Relaxed structures: P6/mmm YCo5(11-21) on I41/amd Sn(110)

1 cell of YCo5(11-21) on 3 of Sn(110), with [2-1-1-3] along [1-13]; the film is strained by +3.8% and −3.2% in the plane and −0.4% along its normal. The learned potential PET-MAD placed the film on the substrate, for up to three pairs of terminations. DFT then relaxed up to 6 Å on each side of the interface, with the rest of the substrate held and the rest of the film rigid, and the same atoms of each slab alone.

The interface (30 Co, 18 Sn and 6 Y atoms), relaxed in r2SCAN+rVV10:
54
Lattice="4.7779 4.127 0 -4.7779 4.127 0 0 0 38.4" pbc="T T F"
Sn -3.18 4.132 7.413
Sn 0.005 4.132 7.413
Sn 3.19 4.132 7.413
Sn -2.378 2.068 9.4
Sn 0.807 2.068 9.4
Sn -0.785 6.195 9.4
Sn -4.768 4.132 11.533
Sn -1.582 4.132 11.533
Sn 1.603 4.132 11.533
Sn -0.838 2.105 13.585
Sn 0.915 6.232 13.59
Sn -2.157 6.277 13.592
Sn 0.678 3.917 15.396
Sn -3.758 4.393 15.382
Sn 3.241 4.509 17.027
Sn -1.334 5.28 17.145
Sn 1.473 6.899 17.916
Sn 0.391 2.776 18.231
Co -1.51 1.446 19.555
Co -1.518 4.139 19.578
Co -3.945 4.767 19.615
Co 0.824 4.935 19.622
Y 3.222 2.804 19.76
Co -3.184 2.797 20.689
Y -0.151 2.802 21.635
Co -2.466 4.868 21.707
Co 2.311 4.875 21.693
Co -0.054 0.094 21.76
Co -0.052 5.509 21.773
Co 2.996 2.808 22.755
Co 1.264 1.427 23.758
Co 1.269 4.202 23.759
Co -1.101 4.868 23.794
Co 3.675 4.88 23.787
Y 1.317 6.941 23.807
Co -0.391 2.812 24.838
Co 0.292 0.749 25.873
Y 2.681 2.812 25.873
Co -2.097 4.188 25.873
Co 0.292 4.876 25.873
Co 2.681 5.563 25.873
Co 0.975 6.939 26.909
Y -0.731 2.812 27.945
Co 4.047 4.188 27.945
Co -3.12 4.876 27.945
Co 1.658 4.876 27.945
Co -0.731 5.563 27.945
Co 2.341 2.812 28.98
Co 0.635 1.436 30.016
Co 0.635 4.188 30.016
Co -1.753 4.876 30.016
Co 3.024 4.876 30.016
Y 0.635 6.939 30.016
Co -1.07 2.812 31.052

The slab of I41/amd Sn(110) alone (18 Sn atoms), relaxed in r2SCAN+rVV10:
18
Lattice="4.7779 4.127 0 -4.7779 4.127 0 0 0 24" pbc="T T F"
Sn -3.18 4.132 6.873
Sn 0.005 4.132 6.873
Sn 3.19 4.132 6.873
Sn -2.378 2.068 8.86
Sn 0.807 2.068 8.86
Sn -0.785 6.195 8.86
Sn -4.768 4.132 10.994
Sn -1.582 4.132 10.994
Sn 1.603 4.132 10.994
Sn -1.122 1.952 13.066
Sn 2.063 1.952 13.066
Sn 0.471 6.079 13.066
Sn -3.145 3.978 15.228
Sn 0.041 3.978 15.228
Sn 3.226 3.978 15.228
Sn 0.162 1.709 17.178
Sn -1.43 5.836 17.178
Sn 1.755 5.836 17.178

The strained slab of P6/mmm YCo5(11-21) alone (30 Co and 6 Y atoms), relaxed in r2SCAN+rVV10:
36
Lattice="4.7779 4.127 0 -4.7779 4.127 0 0 0 25.6" pbc="T T F"
Y 3.091 2.827 7.014
Co 0.803 0.824 7.183
Co -1.426 1.609 7.19
Co -1.426 4.045 7.19
Co 0.803 4.831 7.183
Co -3.245 2.827 8.07
Co 4.588 4.097 9.101
Co -2.538 4.885 9.101
Co 2.24 4.896 9.101
Co -0.19 5.684 9.101
Y -0.139 2.827 9.258
Co 2.902 2.827 10.169
Co -1.173 4.901 11.229
Co 3.604 4.88 11.229
Y 1.207 6.954 11.199
Co 1.275 1.402 11.297
Co 1.275 4.252 11.297
Co -0.465 2.827 12.282
Co 0.218 0.764 13.318
Y 2.607 2.827 13.318
Co -2.171 4.203 13.318
Co 0.218 4.891 13.318
Co 2.607 5.579 13.318
Co 0.901 6.954 14.354
Y -0.804 2.827 15.389
Co 3.974 4.203 15.389
Co -3.193 4.891 15.389
Co 1.585 4.891 15.389
Co -0.804 5.579 15.389
Co 2.268 2.827 16.425
Co 0.562 1.452 17.461
Co 0.562 4.203 17.461
Co -1.827 4.891 17.461
Co 2.951 4.891 17.461
Y 0.562 6.954 17.461
Co -1.144 2.827 18.497

The interface (30 Co, 18 Sn and 6 Y atoms), relaxed in r2SCAN+rVV10:
54
Lattice="4.7779 4.127 0 -4.7779 4.127 0 0 0 36" pbc="T T F"
Sn -3.18 4.132 6.552
Sn 0.005 4.132 6.552
Sn 3.19 4.132 6.552
Sn -2.378 2.068 8.539
Sn 0.807 2.068 8.539
Sn -0.785 6.195 8.539
Sn -4.768 4.132 10.672
Sn -1.582 4.132 10.672
Sn 1.603 4.132 10.672
Sn -0.542 2.116 12.691
Sn -2.15 6.299 12.703
Sn 1.116 6.325 12.709
Sn -0.059 4.34 14.643
Sn 3.223 4.236 14.848
Sn -3.2 4.354 14.879
Sn -2.06 2.267 16.763
Sn 0.997 2.529 16.773
Sn -0.326 6.277 16.804
Co 3.008 4.021 18.011
Y -3.542 4.126 19.001
Co 1.339 5.381 19.041
Co -0.989 2.013 19.076
Co -1.107 6.196 19.179
Co 1.376 2.824 19.252
Co -0.413 4.126 20.109
Co -2.096 2.777 21.134
Co 0.292 2.03 21.177
Y 2.716 4.13 21.219
Co -2.108 5.444 21.182
Co 0.331 6.159 21.158
Co -3.785 4.08 22.198
Y -0.702 4.089 23.229
Co -0.673 1.381 23.285
Co 1.684 2.025 23.264
Co 1.698 6.156 23.264
Co -0.668 6.794 23.279
Co 2.411 4.086 24.309
Co -1.684 2.023 25.345
Co 0.705 2.711 25.345
Y -4.073 4.086 25.345
Co 0.705 5.462 25.345
Co -1.684 6.15 25.345
Co -1.001 4.086 26.381
Co -0.317 2.023 27.416
Co -2.706 2.711 27.416
Y 2.071 4.086 27.416
Co -2.706 5.462 27.416
Co -0.317 6.15 27.416
Co -4.412 4.086 28.452
Co -1.34 1.335 29.488
Co 1.049 2.023 29.488
Y -1.34 4.086 29.488
Co 1.049 6.15 29.488
Co -1.34 6.838 29.488

The strained slab of P6/mmm YCo5(11-21) alone (30 Co and 6 Y atoms), relaxed in r2SCAN+rVV10:
36
Lattice="4.7779 4.127 0 -4.7779 4.127 0 0 0 25.6" pbc="T T F"
Co 3.036 4.09 7.195
Y -3.513 4.09 7.954
Co -1.072 1.952 8.158
Co 1.341 2.825 8.214
Co 1.341 5.355 8.214
Co -1.072 6.229 8.158
Co -0.438 4.09 9.096
Co -2.15 2.836 10.138
Co -2.15 5.344 10.138
Co 0.278 2.027 10.183
Co 0.278 6.153 10.183
Y 2.693 4.09 10.255
Co -3.838 4.09 11.218
Y -0.759 4.09 12.238
Co -0.701 1.396 12.317
Co 1.644 2.023 12.268
Co 1.644 6.157 12.268
Co -0.701 6.784 12.318
Co 2.356 4.09 13.318
Co -1.739 2.027 14.354
Co 0.65 2.715 14.354
Y -4.128 4.09 14.354
Co 0.65 5.466 14.354
Co -1.739 6.154 14.354
Co -1.055 4.09 15.389
Co -0.372 2.027 16.425
Co -2.761 2.715 16.425
Y 2.017 4.09 16.425
Co -2.761 5.466 16.425
Co -0.372 6.154 16.425
Co -4.467 4.09 17.461
Co -1.395 1.339 18.497
Co 0.994 2.027 18.497
Y -1.395 4.09 18.497
Co 0.994 6.154 18.497
Co -1.395 6.842 18.497
